Relaxed structures: P63/mmc VP(10-10) on Fd-3m Si(100)

4 cells of VP(10-10) on 5 of Si(100), with [2-423] along [01-3]; the film is strained by −2.0% and −3.2% in the plane and +2.3% along its normal. The learned potential PET-MAD placed the film on the substrate, for up to three pairs of terminations. DFT then relaxed up to 6 Å on each side of the interface, with the rest of the substrate held and the rest of the film rigid, and the same atoms of each slab alone.

The interface (10 H, 40 P, 85 Si and 40 V atoms), relaxed in r2SCAN+rVV10:
175
Lattice="3.8403 7.6806 0 -7.6806 3.8403 0 0 0 50.4" pbc="T T F"
H -1.918 1.659 6.526
H -5.758 5.5 6.526
H -1.918 5.5 6.526
H 1.923 5.5 6.526
H -1.918 9.34 6.526
H -5.766 3.691 7.676
H -1.926 3.691 7.676
H -5.766 7.531 7.676
H -1.926 7.531 7.676
H 1.915 7.531 7.676
Si -1.92 2.223 7.9
Si -5.761 6.063 7.9
Si -1.92 6.063 7.9
Si 1.92 6.063 7.9
Si -1.92 9.904 7.9
Si -0.001 1.895 9.191
Si -3.842 5.736 9.191
Si -0.001 5.736 9.191
Si -3.842 9.576 9.191
Si -0.001 9.576 9.191
Si -3.84 3.818 10.548
Si 0 3.818 10.548
Si -3.84 7.658 10.548
Si 0 7.658 10.548
Si -3.84 11.498 10.548
Si -5.761 3.842 11.904
Si -1.921 3.842 11.904
Si 1.92 3.842 11.904
Si -1.921 7.683 11.904
Si 1.92 7.683 11.904
Si -1.92 1.92 13.258
Si -5.76 5.76 13.258
Si -1.92 5.76 13.258
Si 1.92 5.76 13.258
Si -1.92 9.601 13.258
Si -3.84 1.92 14.616
Si 0 1.92 14.616
Si -3.84 5.76 14.616
Si 0 5.76 14.616
Si -3.84 9.601 14.616
Si 0 0 15.974
Si -3.84 3.84 15.974
Si 0 3.84 15.974
Si -3.84 7.681 15.974
Si 0 7.681 15.974
Si -5.76 3.84 17.332
Si -1.92 3.84 17.332
Si 1.92 3.84 17.332
Si -1.92 7.681 17.332
Si 1.92 7.681 17.332
Si -1.92 1.92 18.689
Si -5.76 5.76 18.689
Si -1.92 5.76 18.689
Si 1.92 5.76 18.689
Si -1.92 9.601 18.689
Si -3.84 1.92 20.047
Si 0 1.92 20.047
Si -3.84 5.76 20.047
Si 0 5.76 20.047
Si -3.84 9.601 20.047
Si 0 0 21.405
Si -3.84 3.84 21.405
Si 0 3.84 21.405
Si -3.84 7.681 21.405
Si 0 7.681 21.405
Si -5.76 3.84 22.763
Si -1.92 3.84 22.763
Si 1.92 3.84 22.763
Si -1.92 7.681 22.763
Si 1.92 7.681 22.763
Si -1.92 1.92 24.12
Si -5.76 5.76 24.12
Si -1.92 5.76 24.12
Si 1.92 5.76 24.12
Si -1.92 9.601 24.12
Si -0.001 5.636 25.462
Si -3.841 5.786 25.456
Si 0.001 9.574 25.456
Si -3.839 9.724 25.462
Si 0 1.92 25.553
Si 0.062 7.57 26.706
Si -3.9 7.79 26.706
Si -3.84 3.84 26.771
Si 0.015 0.032 26.994
Si -0.013 3.807 26.995
Si -1.919 7.679 27.898
Si 1.829 7.6 28.248
Si -5.666 7.759 28.248
Si -2.048 3.726 28.312
Si -5.631 3.952 28.313
Si -2.64 5.861 29.217
Si -1.196 9.498 29.216
Si -2.605 1.751 29.608
Si -5.072 5.928 29.608
Si 1.923 5.759 29.706
P -0.351 3.396 30.804
P -7.32 4.28 30.803
P -1.296 6.293 30.933
P -2.536 9.064 30.934
V -1.432 1.529 31.866
V -5.45 3.304 31.943
V -2.221 4.372 31.943
V 0.575 5.27 31.851
V -6.239 6.147 31.868
V -3.326 7.056 31.862
V -0.506 8.3 31.862
V -4.406 10.087 31.851
P -3.372 2.507 32.747
P -4.299 5.169 32.747
P 1.412 7.286 32.782
P -5.243 8.071 32.782
P -1.916 7.678 33.633
P 0.005 1.918 33.692
P -0.892 4.818 33.7
P -2.939 10.538 33.7
V -1.915 2.895 34.593
V 0.993 3.822 34.633
V -5.756 4.781 34.593
V -2.863 5.749 34.582
V 0.015 6.751 34.62
V 2.857 7.694 34.633
V -3.845 8.605 34.62
V -0.968 9.607 34.582
P -3.836 3.838 35.573
P 1.925 5.758 35.573
P -4.78 6.684 35.572
P 0.949 8.672 35.572
P -0.476 3.357 36.45
P -7.196 4.317 36.45
P -1.436 6.237 36.45
P -2.396 9.118 36.45
V -1.435 1.438 37.403
V -5.276 3.358 37.403
V -2.395 4.318 37.403
V 0.485 5.278 37.403
V -6.236 6.238 37.403
V -3.355 7.198 37.403
V -0.475 8.159 37.403
V -4.315 10.079 37.403
P -3.356 2.397 38.356
P -4.316 5.277 38.356
P 1.444 7.198 38.356
P -5.276 8.158 38.356
P 0.005 1.917 39.212
P -0.955 4.798 39.212
P -1.915 7.678 39.212
P -2.875 10.558 39.212
V -1.897 2.883 40.161
V 0.947 3.831 40.161
V -5.774 4.791 40.161
V -2.858 5.763 40.161
V -0.013 6.711 40.161
V 2.903 7.683 40.161
V -3.818 8.643 40.161
V -0.973 9.591 40.161
P -3.835 3.837 41.049
P 1.926 5.758 41.049
P -4.795 6.718 41.049
P 0.965 8.638 41.049
P -0.473 3.357 42.062
P -7.194 4.316 42.062
P -1.433 6.237 42.062
P -2.393 9.117 42.062
V -1.518 1.407 42.822
V -5.189 3.384 42.822
V -2.478 4.287 42.822
V 0.571 5.304 42.822
V -6.149 6.264 42.822
V -3.438 7.168 42.822
V -0.389 8.184 42.822
V -4.398 10.048 42.822
P -3.354 2.398 43.955
P -4.314 5.278 43.955
P 1.447 7.199 43.955
P -5.274 8.159 43.955

The strained slab of P63/mmc VP(10-10) alone (40 P and 40 V atoms), relaxed in r2SCAN+rVV10:
80
Lattice="3.8403 7.6806 0 -7.6806 3.8403 0 0 0 26.88" pbc="T T F"
P -0.472 3.357 6.869
P -7.193 4.317 6.869
P -1.432 6.237 6.869
P -2.392 9.117 6.869
V -1.374 1.456 7.959
V -5.331 3.337 7.959
V -2.334 4.336 7.959
V 0.429 5.257 7.959
V -6.291 6.217 7.959
V -3.294 7.217 7.959
V -0.531 8.137 7.959
V -4.254 10.097 7.959
P -3.353 2.397 8.758
P -4.312 5.277 8.758
P 1.448 7.197 8.758
P -5.273 8.157 8.758
P 0.008 1.917 9.723
P -0.952 4.797 9.723
P -1.913 7.678 9.723
P -2.873 10.558 9.723
V -1.925 2.873 10.653
V 0.98 3.841 10.653
V -5.741 4.801 10.653
V -2.885 5.753 10.653
V 0.02 6.721 10.653
V 2.876 7.673 10.653
V -3.845 8.633 10.653
V -0.94 9.602 10.653
P -3.833 3.837 11.608
P 1.928 5.757 11.608
P -4.793 6.718 11.608
P 0.968 8.638 11.608
P -0.473 3.357 12.487
P -7.193 4.317 12.487
P -1.433 6.237 12.487
P -2.393 9.117 12.487
V -1.432 1.438 13.44
V -5.273 3.358 13.44
V -2.392 4.318 13.44
V 0.488 5.278 13.44
V -6.233 6.238 13.44
V -3.352 7.198 13.44
V -0.473 8.158 13.44
V -4.312 10.078 13.44
P -3.353 2.397 14.393
P -4.314 5.277 14.393
P 1.447 7.197 14.393
P -5.274 8.158 14.393
P 0.008 1.917 15.249
P -0.952 4.797 15.249
P -1.912 7.678 15.249
P -2.872 10.558 15.249
V -1.895 2.883 16.198
V 0.95 3.831 16.198
V -5.771 4.791 16.198
V -2.855 5.763 16.198
V -0.01 6.711 16.198
V 2.906 7.683 16.198
V -3.815 8.643 16.198
V -0.97 9.591 16.198
P -3.832 3.837 17.086
P 1.928 5.757 17.086
P -4.792 6.717 17.086
P 0.968 8.637 17.086
P -0.47 3.356 18.099
P -7.191 4.316 18.099
P -1.431 6.236 18.099
P -2.391 9.117 18.099
V -1.515 1.407 18.859
V -5.186 3.384 18.86
V -2.475 4.287 18.859
V 0.574 5.304 18.86
V -6.146 6.264 18.86
V -3.436 7.167 18.859
V -0.386 8.184 18.86
V -4.396 10.047 18.859
P -3.351 2.398 19.992
P -4.311 5.278 19.992
P 1.45 7.198 19.992
P -5.271 8.158 19.992
